Relaxed structures: amorphous SiO2/HfO2 with an oxide layer of 75% Dy and 25% Te

Each slab has the added oxide between SiO2 below and HfO2 above. Learned potentials melted, quenched and relaxed it. DFT then relaxed only its middle, for up to 12 steps.

A slab (Dy6Hf24O109Si24Te2), relaxed in r2SCAN:
165
Lattice="10.5 0 0 0 10.5 0 0 0 30" pbc="T T F"
O 2.996 5.014 5.33
O 5.366 3.873 5.731
O 5.246 6.572 5.67
Si 4.455 5.193 6.033
O 0.257 4.085 6.294
O 7.318 8.254 6.265
Si 1.819 4.564 6.397
O 7.016 1.911 6.469
O 10.146 8.079 6.619
Si 5.887 7.631 6.755
O 3.101 0.407 6.851
O 2.465 3.141 6.918
Si 5.922 2.995 6.991
O 4.772 8.794 7.008
O 1.563 6.036 7.061
Si 8.675 8.676 7.103
O 8.685 10.321 7.152
O 2.119 8.527 7.437
Si 8.118 1.306 7.503
Si 0.922 7.451 7.5
Si 3.167 1.871 7.599
O 9.255 2.443 7.614
Si 3.418 9.474 7.584
O 4.739 2.2 7.747
Si 10.026 3.853 7.747
O 4.248 5.209 7.691
O 6.521 4.073 8.082
O 9.201 5.213 8.148
O 6.17 6.789 8.129
O 8.483 7.932 8.528
Si 5.619 5.339 8.601
O 7.323 1.287 8.918
O 0.644 3.569 8.901
Si 9.276 6.598 9.047
O 0.328 7.123 8.993
O 2.486 1.594 9.054
O 3.622 9.763 9.187
Si 2.916 0.391 10.051
O 5.673 5.321 10.183
O 9.56 2.025 10.27
O 8.222 6.344 10.319
Si 7.999 1.622 10.442
Si 0.221 3.143 10.408
O 1.56 0.013 10.908
O 10.247 4.559 11.05
Si 6.778 6.152 11.073
O 7.332 2.906 11.198
O 3.589 1.167 11.353
O 1.299 2.592 11.481
O 7.962 0.445 11.568
O 5.873 7.378 11.637
Si 2.029 1.23 11.95
O 7.056 5.24 12.371
Si 7.512 3.725 12.595
Si 10.204 4.897 12.639
O 3.631 8.57 12.607
O 9.221 8.979 12.728
O 9.571 6.35 12.84
Si 4.662 7.383 12.769
O 3.758 5.99 12.856
Si 8.3 10.293 13.029
O 9.061 3.798 13.189
O 1.224 4.814 13.215
O 1.881 0.816 13.465
O 3.498 3.467 13.485
O 6.864 9.744 13.632
O 6.445 3.146 13.683
Si 2.795 4.994 13.705
Si 9.566 7.715 13.705
Dy 2.145 9.138 14.04
Te 4.832 2.33 14.247
O 5.503 7.51 14.19
O 8.914 0.676 14.252
O 0.455 7.852 14.425
Si 6.679 8.493 14.647
O 8.177 7.65 14.701
Te 0.423 1.677 15.108
O 2.743 5.317 15.266
O 3.493 9.622 15.643
O 0.745 10.395 15.607
O 4.728 2.987 15.958
O 2.117 1.919 16.118
O 7.39 2.513 16.119
O 6.662 8.971 16.196
Dy 8.102 0.55 16.607
Dy 2.837 3.829 16.745
O 9.992 2.036 16.755
O 6.693 5.746 16.771
O 9.302 5.709 16.763
Hf 8.172 7.416 16.943
Hf 7.858 4.154 16.955
O 9.211 9.148 17.044
Hf 2.365 10.365 16.976
O 1.497 8.726 17.689
O 1.335 3.826 18.432
O 3.803 0.57 18.508
O 6.551 0.666 18.459
O 6.859 7.614 18.526
O 6.601 3.785 18.595
O 4.009 3.89 18.628
O 1.176 0.589 18.68
O 9.155 0.608 18.73
O 9.114 3.823 18.654
Dy 10.464 5.6 18.717
Dy 5.443 5.802 18.705
O 4.026 7.494 18.666
Dy 5.359 9.254 18.732
Hf 10.404 9.337 18.743
O 9.386 7.476 18.821
Hf 0.044 2.244 18.997
Hf 5.342 2.213 19.06
O 1.69 5.896 20.009
Hf 2.7 4.078 20.224
Hf 2.609 0.452 20.277
Hf 7.873 0.482 20.292
Hf 7.904 4.001 20.331
Hf 7.971 7.536 20.296
Hf 2.847 7.554 20.259
O 1.543 9.137 20.289
O 6.874 5.764 20.358
O 6.809 9.277 20.419
O 6.74 2.217 20.548
O 1.559 2.305 20.454
O 4.097 2.191 20.663
O 9.345 2.271 20.705
O 9.366 5.605 20.694
O 4.089 5.674 20.726
O 4.074 9.348 20.672
O 9.336 9.303 20.667
O 2.948 0.502 22.37
O 8.199 0.503 22.359
O 2.949 3.981 22.369
O 8.2 3.98 22.361
O 2.961 7.491 22.365
O 8.212 7.491 22.356
O 0.229 0.493 22.566
O 5.477 0.493 22.565
O 0.229 3.986 22.567
O 5.478 3.986 22.565
O 0.24 7.489 22.556
O 5.488 7.49 22.553
Hf 9.612 2.239 22.849
Hf 4.373 5.739 22.847
Hf 9.625 5.737 22.843
Hf 4.372 9.241 22.849
Hf 9.625 9.24 22.841
Hf 4.361 2.24 22.856
Hf 6.956 0.492 23.948
Hf 6.956 3.986 23.949
Hf 1.71 7.488 23.95
Hf 6.962 7.489 23.941
Hf 1.703 0.491 23.957
Hf 1.704 3.986 23.956
O 2.999 2.242 24.338
O 8.249 2.241 24.329
O 3.007 5.739 24.32
O 8.257 5.738 24.311
O 3.006 9.242 24.321
O 8.257 9.243 24.31
O 0.555 2.239 24.379
O 5.808 2.241 24.378
O 0.566 5.742 24.374
O 5.817 5.744 24.369
O 0.565 9.236 24.372
O 5.818 9.237 24.371

A slab (Dy6Hf24O109Si24Te2), relaxed in r2SCAN:
165
Lattice="10.5 0 0 0 10.5 0 0 0 30" pbc="T T F"
O 10.183 8.895 5.381
O 0.717 1.18 5.604
O 10.373 3.712 5.73
O 9.416 6.224 5.652
O 7.665 4.291 6.002
O 4.187 0.811 6.099
O 5.076 3.48 6.144
Si 9.2 7.764 6.147
Si 0.645 10.102 6.076
O 7.568 8.087 6.201
O 2.205 9.547 6.232
O 2.51 2.918 6.281
Si 9.216 4.729 6.306
Si 0.905 2.618 6.407
O 4.89 8.663 6.554
Si 3.995 2.358 6.673
Si 6.223 4.49 6.749
O 5.842 6.102 6.711
Si 3.746 9.859 6.772
Si 6.169 7.696 7.01
O 10.27 10.38 7.409
O 9.73 7.758 7.682
O 9.373 4.705 7.936
O 0.59 2.769 8.027
O 4.166 2.169 8.293
O 6.368 3.982 8.277
Si 9.988 9.17 8.423
O 3.679 10.112 8.392
O 6.127 0.39 8.574
O 6.428 7.874 8.633
Si 10.389 3.931 8.948
O 0.977 9.071 9.043
Si 4.596 0.791 9.055
O 8.571 9.499 9.1
Si 6.936 9.425 9.188
O 1.024 4.973 9.526
O 4.832 5.378 9.709
Si 5.838 4.114 9.76
O 9.527 3.59 10.268
O 4.332 0.556 10.644
O 4.988 2.982 10.578
Si 1.274 8.762 10.62
O 7.137 4.308 10.652
O 6.684 9.304 10.792
O 0.707 7.289 10.879
Si 1.231 5.747 10.956
O 2.851 8.907 10.971
Si 4.387 5.86 11.177
Si 8.575 4.382 11.328
O 2.809 5.898 11.305
O 5.042 7.301 11.314
O 0.514 9.865 11.575
Si 3.703 10.055 11.734
O 8.568 5.981 11.776
Si 5.973 8.417 11.918
Si 4.764 3.204 12.203
O 0.551 4.983 12.167
O 5.035 4.869 12.317
O 0.591 1.916 12.618
Si 1.055 0.427 12.675
O 8.624 3.521 12.696
O 4.902 9.415 12.691
O 2.699 0.288 12.75
O 5.928 2.243 12.832
O 3.328 3.075 12.875
O 6.902 7.735 13.063
Si 8.277 6.747 13.178
Dy 1.371 3.662 13.608
O 9.408 7.693 13.727
Si 8.434 3.92 14.234
O 0.716 10.389 14.246
Si 6.359 1.675 14.304
O 7.892 5.513 14.292
O 7.05 0.2 14.496
O 7.44 2.82 14.902
O 9.813 3.99 15.071
O 5.042 1.843 15.206
O 2.54 5.342 15.205
Te 4.44 5.139 15.3
Dy 5.9 8.829 15.258
Dy 9.348 9.222 15.285
Te 2.006 0.639 15.582
O 1.498 2.415 15.597
O 4.537 6.968 15.727
O 7.684 7.913 15.886
O 0.221 7.657 16.108
Dy 9.027 6.179 16.493
Hf 1.887 6.76 16.708
O 0.654 0.285 16.804
O 5.11 10.034 16.833
O 4.628 4.291 16.987
Dy 10.106 3.008 17.17
O 0.596 5.143 17.241
O 2.529 8.678 17.23
Dy 5.374 1.983 17.285
O 8.233 4.143 17.412
O 9.165 9.425 17.53
O 3.586 1.369 18.258
O 2.901 5.99 18.306
Hf 0.655 9.263 18.338
Hf 3.872 9.724 18.35
O 9.358 1.37 18.689
O 8.961 6.291 18.726
O 6.513 0.788 18.821
O 0.791 7.323 18.763
O 6.081 6.053 18.853
Hf 4.339 4.918 19.141
Hf 8.208 10.145 19.098
O 5.695 3.376 19.218
Hf 7.647 4.822 19.216
O 10.407 3.655 19.329
Hf 1.171 5.236 19.264
O 2.115 10.252 19.355
O 2.679 3.719 19.708
O 4.793 8.655 19.675
O 9.995 9.298 20
O 7.616 8.478 20.069
Hf 2.651 1.661 20.176
Hf 9.493 7.361 20.401
Hf 6.288 1.921 20.502
Hf 9.611 2.211 20.492
O 7.863 3.319 20.549
Hf 5.984 7.35 20.484
O 7.981 0.785 20.948
O 4.415 1.081 20.903
O 0.841 1.304 20.948
O 4.505 5.875 20.887
O 0.503 5.998 20.942
O 7.812 6.083 20.96
O 2.586 2.071 22.6
O 6.085 2.069 22.6
O 9.591 2.074 22.602
O 2.584 7.321 22.598
O 6.089 7.318 22.596
O 9.596 7.323 22.599
O 2.582 4.793 22.797
O 6.085 4.791 22.793
O 9.586 4.794 22.793
O 2.587 10.044 22.8
O 6.086 10.041 22.794
O 9.588 10.044 22.799
Hf 0.837 0.659 23.086
Hf 4.335 0.657 23.085
Hf 7.835 0.656 23.085
Hf 0.835 5.911 23.082
Hf 4.333 5.906 23.079
Hf 7.834 5.906 23.081
Hf 2.582 3.321 24.185
Hf 6.082 3.32 24.185
Hf 9.585 3.323 24.186
Hf 2.586 8.57 24.185
Hf 6.086 8.567 24.183
Hf 9.589 8.572 24.187
O 0.836 2.029 24.558
O 4.334 2.024 24.558
O 7.831 2.025 24.556
O 0.831 4.471 24.612
O 4.334 4.465 24.606
O 7.834 4.467 24.608
O 0.836 7.277 24.559
O 4.337 7.272 24.552
O 7.836 7.274 24.552
O 0.838 9.72 24.615
O 4.338 9.714 24.61
O 7.834 9.716 24.611

A slab (Dy6Hf24O109Si24Te2), relaxed in r2SCAN:
165
Lattice="10.5 0 0 0 10.5 0 0 0 29" pbc="T T F"
O 1.71 0.561 5.008
O 2.025 3.406 5.135
O 8.828 3.955 5.447
O 2.77 6.049 5.398
O 9.518 6.581 5.388
O 4.935 7.755 5.511
O 2.35 8.626 5.516
O 10.242 9.147 5.482
Si 1.447 2 5.729
O 10.325 1.927 5.852
Si 1.227 9.735 5.851
O 7.623 1.511 5.956
Si 3.375 7.465 5.966
Si 2.111 4.739 6.112
O 7.717 8.217 6.062
Si 8.882 2.516 6.223
Si 9.522 5.212 6.23
Si 9.323 7.994 6.17
Si 6.15 8.318 6.482
O 0.576 4.932 6.61
O 5.924 9.937 6.575
Si 6.875 0.625 7.123
O 2.175 1.933 7.186
O 3.033 4.495 7.407
O 1.116 10.161 7.441
O 8.635 5.38 7.598
O 3.365 7.484 7.591
O 9.944 7.774 7.676
O 8.842 2.826 7.821
O 5.944 7.46 7.862
O 8.086 10.448 7.968
O 5.98 1.523 8.115
Si 1.67 0.915 8.338
Si 8.258 4.146 8.573
Si 4.543 7.228 8.681
O 6.67 3.954 8.796
Si 3.366 4.41 8.971
O 2.957 0.406 9.213
Si 5.793 2.682 9.217
O 4.265 3.106 9.306
O 4.243 5.735 9.299
Si 9.691 7.739 9.295
O 0.763 1.808 9.366
Si 8.38 10.295 9.58
O 8.192 7.151 9.653
O 9.646 9.306 9.762
O 2.02 4.149 9.852
O 4.761 8.193 9.943
O 8.751 3.858 10.085
O 0.25 6.838 10.156
O 7.012 9.595 10.167
O 8.67 1.163 10.406
Si 1.394 2.798 10.526
O 6.447 2.373 10.684
Te 6.705 7.809 10.725
Si 2.977 0.415 10.849
Si 8.054 2.585 10.891
O 1.702 9.924 11.175
O 2.521 1.937 11.303
O 4.25 0.098 11.741
O 0.349 3.199 11.673
Si 0.418 6.527 11.792
O 9.697 5.505 12.264
O 7.794 8.291 12.291
O 8.343 3.113 12.405
O 0.172 8.024 12.416
Si 1.127 9.33 12.536
O 1.738 6.069 12.563
Si 9.788 3.918 12.652
O 0.063 10.346 13.249
O 2.405 9.051 13.529
Si 7.306 8.265 13.842
Dy 4.265 10.203 13.827
O 5.782 8.729 13.938
O 10.035 3.667 14.211
Te 2.583 3.538 14.438
O 7.569 6.805 14.537
O 3.478 5.164 14.61
Dy 2.183 7.032 14.623
O 8.375 9.261 14.627
Si 9.921 9.8 14.634
O 3.997 2.267 14.704
Dy 6.726 4.731 14.819
O 7.025 2.545 15.185
O 0.295 8.558 15.287
O 10.055 0.518 15.666
Dy 9.158 2.539 15.802
O 0.8 5.904 15.922
O 4.937 0.202 15.958
Dy 9.343 6.866 16.042
O 1.877 3.388 16.196
Hf 5.433 2.109 16.336
O 5.313 4.243 16.282
O 8.194 4.784 16.32
O 3.131 8.373 16.308
Dy 0.862 9.706 17.309
Hf 4.316 9.426 17.399
Hf 1.066 4.679 17.572
O 9.412 8.507 17.626
O 6.856 1.25 17.697
O 9.873 3.394 17.717
O 2.825 0.192 17.945
O 6.34 8.973 17.912
O 2.867 5.629 18.015
O 6.403 6.16 17.969
O 4.251 2.72 18.097
Hf 4.773 4.791 18.112
O 9.84 5.937 18.05
O 9.818 0.623 18.162
Hf 8.072 9.95 18.338
Hf 8.145 4.654 18.447
O 1.509 3.103 19.039
O 6.31 3.864 18.986
O 1.206 8.272 18.999
O 4.295 8.314 19.178
Hf 2.924 1.619 19.386
Hf 10.193 2.09 19.438
Hf 2.746 7.021 19.543
Hf 9.878 7.344 19.503
Hf 6.268 7.469 19.451
Hf 6.515 1.98 19.582
O 8.421 3.076 19.713
O 8.097 8.476 19.761
O 7.965 0.579 20.014
O 1.186 0.729 20.037
O 4.759 0.881 19.992
O 1.045 5.931 20.017
O 4.635 5.911 19.968
O 8.169 5.969 19.984
O 2.899 1.876 21.638
O 6.399 1.883 21.643
O 9.893 1.88 21.632
O 2.908 7.124 21.633
O 6.415 7.131 21.637
O 9.898 7.126 21.628
O 2.904 4.597 21.834
O 6.403 4.603 21.84
O 9.903 4.597 21.83
O 2.906 9.849 21.825
O 6.404 9.853 21.833
O 9.901 9.852 21.822
Hf 1.152 0.464 22.111
Hf 4.654 0.467 22.124
Hf 8.152 0.471 22.117
Hf 1.153 5.71 22.115
Hf 4.654 5.715 22.122
Hf 8.156 5.719 22.119
Hf 2.9 3.126 23.226
Hf 6.401 3.133 23.23
Hf 9.9 3.127 23.222
Hf 2.906 8.378 23.216
Hf 6.409 8.381 23.222
Hf 9.904 8.38 23.212
O 1.145 1.83 23.587
O 4.647 1.833 23.6
O 8.152 1.838 23.595
O 1.151 4.274 23.649
O 1.154 7.083 23.581
O 4.659 7.083 23.592
O 8.164 7.087 23.594
O 1.155 9.524 23.637
O 4.654 9.524 23.646
O 8.157 9.531 23.644
O 4.648 4.276 23.654
O 8.153 4.281 23.651

A slab (Dy6Hf24O109Si24Te2), relaxed in r2SCAN:
165
Lattice="10.5 0 0 0 10.5 0 0 0 30" pbc="T T F"
O 8.546 9.016 5.409
O 9.991 1.163 5.606
O 8.214 6.169 5.639
O 1.482 3.083 6.035
O 9.409 3.753 6.052
O 6.736 4.058 6.235
Si 7.879 7.685 6.173
Si 9.007 10.452 6.161
O 2.165 5.665 6.318
O 6.249 7.796 6.328
O 7.59 0.715 6.378
Si 10.462 2.546 6.395
Si 8.198 4.75 6.482
O 3.49 7.952 6.622
O 4.088 3.887 6.655
Si 2.477 4.132 6.803
O 5.176 10.099 6.844
Si 4.969 8.501 7.066
Si 2.273 7.023 7.216
Si 5.566 3.624 7.283
O 0.841 7.789 7.265
Si 6.334 0.602 7.396
O 9.816 9.944 7.486
O 5.664 2.043 7.596
O 8.616 7.689 7.61
O 10.492 2.224 7.978
Si 10.016 8.405 7.987
O 8.33 4.993 8.099
O 2.137 4.033 8.387
O 2.427 1.536 8.713
O 5.89 4.426 8.682
O 2.608 6.528 8.741
O 4.992 8.235 8.655
O 2.534 9.278 8.706
O 6.987 0.029 8.761
Si 1.277 2.74 8.927
Si 7.31 4.896 9.363
Si 2.446 0.183 9.513
O 10.338 8.459 9.563
Si 3.775 8.672 9.631
O 6.974 6.315 10.007
Si 2.454 6.302 10.329
Si 7.466 10.286 10.305
O 0.87 3.048 10.393
O 3.864 10.218 10.358
O 1.155 0.179 10.503
O 9.055 10.476 10.462
O 7.871 3.985 10.589
O 7.106 8.759 10.612
Si 10.381 9.6 10.716
O 0.924 6.375 10.848
O 3.295 7.662 10.796
O 3.233 5.016 10.88
Si 7.291 7.296 11.23
O 6.746 0.644 11.508
O 3.277 2.335 11.588
O 8.832 7.044 11.693
O 9.38 2.194 11.913
Si 8.734 3.627 11.916
Si 3.305 3.889 12.042
Si 10.273 6.362 12.006
O 0.194 9.034 12.158
Dy 0.961 2.01 12.254
O 9.876 4.779 12.262
O 6.159 7.136 12.385
Dy 3.995 0.496 12.554
O 1.998 3.975 13.054
O 4.514 4.21 13.08
Si 6.825 0.487 13.183
O 4.048 8.775 13.246
O 7.989 3.602 13.406
O 0.473 6.723 13.419
O 2.031 0.387 13.465
Si 5.551 8.189 13.489
O 6.634 9.403 13.475
O 5.554 1.281 13.721
Dy 1.647 8.74 13.736
O 8.203 0.913 13.901
Si 8.596 2.415 14.359
O 10.322 2.527 14.487
Dy 0.555 4.828 14.568
Hf 3.706 4.297 14.873
O 5.633 7.423 14.921
O 2.651 5.962 15.066
O 2.116 3.275 15.554
O 8.095 2.728 15.846
O 0.721 8.456 15.821
Te 1.037 1.64 16.021
O 8.095 7.883 16.225
O 4.97 4.085 16.339
O 9.86 0.572 16.383
O 3.378 8.446 16.468
O 0.428 5.554 16.639
Hf 1.91 7.074 16.574
Te 6.361 7.511 16.708
O 4.082 1.219 16.824
Dy 9.581 9.049 17.278
O 5.994 9.278 17.337
O 0.276 2.657 17.418
Hf 8.633 1.859 17.525
Hf 4.002 9.902 17.604
Hf 4.818 2.78 17.772
O 6.623 1.776 18.101
O 2.018 6.57 18.482
O 2.246 10.388 18.488
O 8.463 0.099 18.643
O 3.047 3.611 18.596
Dy 0.607 4.622 18.604
O 8.791 3.396 18.781
O 7.272 7.24 18.938
O 10.071 8.048 19.148
O 4.238 8.338 19.395
O 4.71 0.506 19.541
O 5.535 3.706 19.642
Hf 6.793 0.42 19.696
O 9.493 5.346 20.07
Hf 7.621 3.892 20.249
Hf 2.656 7.256 20.205
Hf 2.829 0.351 20.29
Hf 8.846 7.128 20.262
Hf 5.794 7.384 20.259
Hf 3.606 4.072 20.413
O 4.325 5.997 20.42
O 7.22 1.994 20.84
O 2.28 2.181 20.799
O 1.905 5.376 20.775
O 6.837 9.079 20.804
O 7.022 5.748 20.909
O 1.971 9.063 20.878
O 3.178 0.328 22.466
O 8.43 0.33 22.474
O 3.177 3.832 22.468
O 8.427 3.833 22.474
O 3.179 7.33 22.466
O 8.43 7.329 22.473
O 0.65 0.335 22.665
O 5.902 0.337 22.665
O 0.649 3.835 22.663
O 5.902 3.836 22.666
O 0.651 7.334 22.664
O 5.903 7.336 22.667
Hf 1.765 2.086 22.95
Hf 7.017 2.086 22.957
Hf 1.766 5.585 22.951
Hf 7.017 5.586 22.959
Hf 1.767 9.085 22.951
Hf 7.018 9.086 22.958
Hf 4.429 0.334 24.051
Hf 9.682 0.334 24.058
Hf 4.43 3.834 24.052
Hf 9.682 3.834 24.057
Hf 4.43 7.335 24.052
Hf 9.682 7.334 24.057
O 3.135 2.083 24.421
O 8.386 2.086 24.43
O 3.137 5.586 24.422
O 8.387 5.586 24.433
O 3.136 9.082 24.424
O 8.388 9.082 24.431
O 0.328 2.086 24.478
O 5.576 2.085 24.479
O 0.33 5.584 24.477
O 5.577 5.584 24.48
O 0.329 9.086 24.477
O 5.576 9.087 24.479

A slab (Dy6Hf24O109Si24Te2), relaxed in r2SCAN:
165
Lattice="10.5 0 0 0 10.5 0 0 0 30" pbc="T T F"
O 1.194 2.421 5.448
O 9.444 0.815 5.807
O 1.853 4.984 5.83
O 3.773 2.955 5.873
O 1.628 7.661 5.925
O 5.391 8.342 6.082
O 7.312 9.922 6.106
O 5.031 0.62 6.222
Si 2.246 3.444 6.165
O 3.962 6.274 6.152
O 1.341 10.381 6.226
Si 0.433 1.247 6.269
O 9.752 8.802 6.396
Si 2.404 6.354 6.52
O 6.418 5.698 6.653
Si 0.856 8.887 6.664
Si 5.823 9.786 6.695
Si 8.786 10.09 6.659
Si 4.861 2.137 6.78
O 6.269 3.005 6.792
Si 5.295 6.881 6.795
Si 6.443 4.4 7.645
O 0.125 1.775 7.773
O 2.088 3.343 7.764
O 2.34 6.485 8.149
O 4.353 1.982 8.331
O 1.108 8.76 8.261
O 5.719 9.681 8.324
O 8.699 10.322 8.274
O 5.27 7.155 8.397
O 5.158 4.375 8.64
O 7.704 4.504 8.676
Si 0.986 2.712 8.753
Si 1.553 7.498 9.163
Si 5.941 8.342 9.253
O 0.121 3.906 9.4
Si 4.471 3.148 9.456
O 0.257 6.656 9.612
O 7.507 8.339 9.61
Si 8.281 9.789 9.731
O 1.578 1.7 9.884
O 3.261 3.824 10.214
Si 7.721 4.431 10.34
Si 0.01 5.232 10.351
O 2.53 7.829 10.401
O 7.306 0.371 10.452
O 5.398 2.373 10.556
O 5.071 8.579 10.573
O 9.597 9.51 10.599
O 8.979 5.281 10.85
O 7.864 2.895 10.879
Si 6.755 1.728 11.122
O 3.092 10.296 11.067
Si 1.99 0.975 11.246
O 6.488 5.123 11.193
Si 3.595 8.766 11.177
O 0.937 5.208 11.656
O 0.706 0.412 12.025
Dy 2.912 4.548 12.134
Si 10.145 9.689 12.11
O 2.714 2.074 12.239
O 0.6 8.353 12.414
O 6.415 1.401 12.684
O 3.839 8.26 12.703
Si 6.244 5.558 12.752
O 6.426 7.18 12.951
O 4.717 5.318 13.187
O 8.993 9.825 13.183
Te 0.171 6.881 13.538
Si 5.194 8.051 13.608
O 7.281 4.665 13.718
O 5.809 9.561 13.839
Si 2.89 2.086 13.878
Si 5.78 0.689 13.973
O 1.887 6.327 13.954
O 3.09 3.637 14.163
O 4.272 1.28 14.328
O 1.557 1.49 14.486
O 4.766 7.437 15.035
O 10.332 7.992 15.027
O 9.416 3.095 15.19
Dy 8.33 9.757 15.202
O 6.62 0.931 15.327
Te 8.421 4.639 15.293
Dy 3.418 5.553 15.355
O 9.947 0.326 16.086
Hf 0.62 2.005 16.144
O 7.411 8.021 16.281
O 1.444 3.859 16.459
O 7.176 3.938 16.508
Dy 0.956 9.187 16.55
Dy 5.114 2.081 16.74
O 2.006 0.606 16.833
O 3.992 4.097 16.917
O 2.816 7.489 16.89
Dy 5.112 8.536 16.986
O 4.5 0.064 17.501
O 9.791 8.69 17.914
Hf 8.133 7.565 18.105
Hf 2.323 3.985 18.231
O 8.924 5.625 18.172
O 0.964 2.244 18.399
O 6.399 2.406 18.448
O 1.091 5.728 18.448
O 6.416 5.97 18.454
O 6.726 8.985 18.519
Hf 7.44 4.213 18.6
O 1.674 9.216 18.729
Hf 2.597 0.619 18.786
Hf 2.455 7.219 18.842
O 3.628 2.451 18.902
O 4.337 7.914 19.208
O 3.473 5.456 19.356
O 9.409 0.406 19.832
O 9.037 3.731 19.82
Hf 10.259 5.616 19.938
Hf 10.384 9.168 19.925
O 9.2 7.47 20.049
O 4.122 0.288 20.129
Hf 5.283 2.042 20.093
Hf 10.354 2.119 20.106
Hf 5.247 6.004 20.058
Hf 5.601 9.358 20.096
O 6.186 4.104 20.386
O 1.371 0.632 20.523
O 1.113 3.996 20.475
O 1.241 7.414 20.519
O 6.585 0.587 20.579
O 6.412 7.533 20.668
O 0.043 2.27 22.182
O 5.293 2.268 22.184
O 0.042 5.771 22.181
O 5.292 5.771 22.183
O 0.043 9.272 22.181
O 5.292 9.269 22.181
O 2.571 2.262 22.378
O 7.821 2.264 22.379
O 2.571 5.761 22.378
O 7.821 5.762 22.38
O 2.571 9.262 22.378
O 7.821 9.262 22.377
Hf 1.457 0.513 22.667
Hf 6.708 0.512 22.666
Hf 1.458 4.012 22.666
Hf 6.708 4.014 22.668
Hf 1.458 7.513 22.664
Hf 6.708 7.513 22.666
Hf 4.044 2.262 23.768
Hf 9.295 2.263 23.768
Hf 4.043 5.762 23.767
Hf 9.294 5.763 23.766
Hf 4.044 9.261 23.766
Hf 9.294 9.262 23.767
O 0.089 0.517 24.14
O 5.339 0.514 24.138
O 0.089 4.018 24.136
O 5.339 4.017 24.139
O 0.09 7.518 24.137
O 5.339 7.517 24.139
O 2.899 0.511 24.192
O 8.149 0.512 24.191
O 2.898 4.011 24.193
O 8.149 4.012 24.195
O 2.898 7.511 24.19
O 8.149 7.512 24.192
